Relaxed crystal structures

V5Cr (P-3m1), relaxed in r2SCAN:
{"group": "P-3m1", "cell": {"a": 4.147, "c": 5.324}, "sites": [["Cr", "1a", 0, 0, 0], ["V", "1b", 0, 0, 0.5], ["V", "2d", "1/3", "2/3", 0.1668], ["V", "2d", "1/3", "2/3", 0.6657]]}
